Relaxed structures: Pm-3m HoTl(100) on R-3m KPrO2(10-14)

2 cells of HoTl(100) on 1 of KPrO2(10-14), with [010] along [1-210]; the film is strained by +0.5% and −2.2% in the plane and +1.9% along its normal. The learned potential PET-MAD placed the film on the substrate, for up to three pairs of terminations. DFT then relaxed up to 6 Å on each side of the interface, with the rest of the substrate held and the rest of the film rigid, and the same atoms of each slab alone.

The interface (8 Ho, 7 K, 14 O, 7 Pr and 8 Tl atoms), relaxed in r2SCAN+rVV10:
44
Lattice="3.6471 0 0 0 7.5 0 0 0 44.8" pbc="T T F"
K 0.005 4.317 6.605
O 1.821 6.493 6.716
Pr 3.644 0.465 6.783
O 1.822 2.133 6.971
O 0.001 0.746 9.133
Pr 1.82 2.377 9.34
K 1.826 6.088 9.396
O 0 3.954 9.583
O 1.823 2.56 11.835
K 0 0.406 12.024
Pr 0 4.156 12.024
O 1.823 5.753 12.213
O 0 4.333 14.449
K 1.823 2.18 14.638
Pr 1.823 5.93 14.638
O 0 0.026 14.827
O 1.823 6.107 17.062
Pr 0 0.203 17.251
K 0 3.953 17.251
O 1.823 1.8 17.44
O 0.002 0.409 19.665
K 1.825 5.724 19.84
Pr 1.825 2.002 19.864
O 0.002 3.587 20.063
K 0.004 7.469 22.264
O 1.828 2.049 22.434
Pr 0.004 3.833 22.489
O 1.828 5.52 22.662
Ho 1.829 1.878 24.61
Ho 1.829 5.653 24.78
Tl 0.006 3.729 26.547
Tl 0.006 0.076 26.6
Ho 1.831 1.918 28.564
Ho 1.831 5.655 28.565
Tl 0.007 0.04 30.504
Tl 0.007 3.79 30.504
Ho 1.831 1.915 32.405
Ho 1.831 5.665 32.405
Tl 0.014 0.044 34.374
Tl 0.014 3.794 34.374
Ho 1.831 1.915 36.253
Ho 1.831 5.665 36.253
Tl 0.008 0.036 38.017
Tl 0.008 3.786 38.017

The slab of R-3m KPrO2(10-14) alone (7 K, 14 O and 7 Pr atoms), relaxed in r2SCAN+rVV10:
28
Lattice="3.6471 0 0 0 7.5 0 0 0 30.24" pbc="T T F"
K 0.005 4.317 7.085
O 1.821 6.493 7.196
Pr 3.644 0.465 7.262
O 1.822 2.133 7.451
O 0.001 0.746 9.613
Pr 1.82 2.377 9.82
K 1.826 6.088 9.876
O 0 3.954 10.062
O 1.823 2.56 12.315
K 0 0.406 12.504
Pr 0 4.156 12.504
O 1.823 5.753 12.693
O 0 4.333 14.929
K 1.823 2.18 15.118
Pr 1.823 5.93 15.118
O 0 0.026 15.307
O 1.823 6.107 17.542
Pr 0 0.203 17.731
K 0 3.953 17.731
O 1.823 1.8 17.92
O 0.001 0.379 20.163
K 1.825 5.745 20.329
Pr 1.824 1.939 20.381
O 0.001 3.589 20.569
O 1.825 2.168 22.75
Pr 0 3.832 22.864
O 1.825 5.314 22.986
K 0.005 7.494 23.096

The strained slab of Pm-3m HoTl(100) alone (8 Ho and 8 Tl atoms), relaxed in r2SCAN+rVV10:
16
Lattice="3.6471 0 0 0 7.5 0 0 0 26.88" pbc="T T F"
Ho 1.842 1.987 6.995
Ho 1.842 5.738 6.996
Tl 0.018 0.114 8.713
Tl 0.019 3.863 8.713
Ho 1.842 1.988 10.679
Ho 1.842 5.738 10.679
Tl 0.018 0.113 12.584
Tl 0.018 3.863 12.584
Ho 1.842 1.988 14.485
Ho 1.842 5.738 14.485
Tl 0.025 0.117 16.454
Tl 0.025 3.867 16.454
Ho 1.843 1.988 18.333
Ho 1.843 5.738 18.333
Tl 0.019 0.11 20.097
Tl 0.019 3.86 20.097

The interface (8 Ho, 7 K, 14 O, 7 Pr and 8 Tl atoms), relaxed in r2SCAN+rVV10:
44
Lattice="3.6471 0 0 0 7.5 0 0 0 46.08" pbc="T T F"
K 0.005 4.317 7.063
Pr 3.644 0.465 7.241
O 1.821 6.493 7.175
O 1.822 2.133 7.429
O 0.001 0.746 9.592
Pr 1.82 2.377 9.799
K 1.826 6.088 9.854
O 0 3.954 10.041
O 1.823 2.56 12.294
K 0 0.406 12.483
Pr 0 4.156 12.483
O 1.823 5.753 12.672
O 0 4.333 14.907
K 1.823 2.18 15.096
Pr 1.823 5.93 15.096
O 0 0.026 15.285
O 1.823 6.107 17.521
Pr 0 0.203 17.71
K 0 3.953 17.71
O 1.823 1.8 17.899
O 0.002 0.387 20.135
Pr 1.826 1.967 20.339
K 1.825 5.731 20.343
O 0.003 3.584 20.594
O 1.827 2.144 22.709
Pr 0.004 3.742 22.957
O 1.828 5.314 22.997
K 0.007 7.493 22.995
Tl 1.83 5.591 25.425
Tl 1.831 1.912 25.56
Ho 0.007 3.786 27.334
Ho 0.007 7.459 27.265
Tl 1.832 1.862 29.209
Tl 1.831 5.647 29.239
Ho 0.008 0.006 31.166
Ho 0.008 3.756 31.166
Tl 1.832 1.881 33.067
Tl 1.832 5.631 33.067
Ho 0.006 0.005 34.998
Ho 0.006 3.755 34.998
Tl 1.831 1.881 37.052
Tl 1.831 5.631 37.052
Ho 0.004 0 38.852
Ho 0.004 3.75 38.852

The strained slab of Pm-3m HoTl(100) alone (8 Ho and 8 Tl atoms), relaxed in r2SCAN+rVV10:
16
Lattice="3.6471 0 0 0 7.5 0 0 0 26.88" pbc="T T F"
Tl 1.847 1.849 6.815
Tl 1.847 5.766 6.814
Ho 0.023 3.809 8.488
Ho 0.024 0.057 8.646
Tl 1.848 1.972 10.477
Tl 1.848 5.645 10.479
Ho 0.023 0.056 12.419
Ho 0.023 3.806 12.419
Tl 1.847 1.931 14.32
Tl 1.847 5.681 14.32
Ho 0.021 0.055 16.251
Ho 0.021 3.805 16.251
Tl 1.846 1.931 18.305
Tl 1.846 5.681 18.305
Ho 0.019 0.05 20.106
Ho 0.019 3.8 20.106
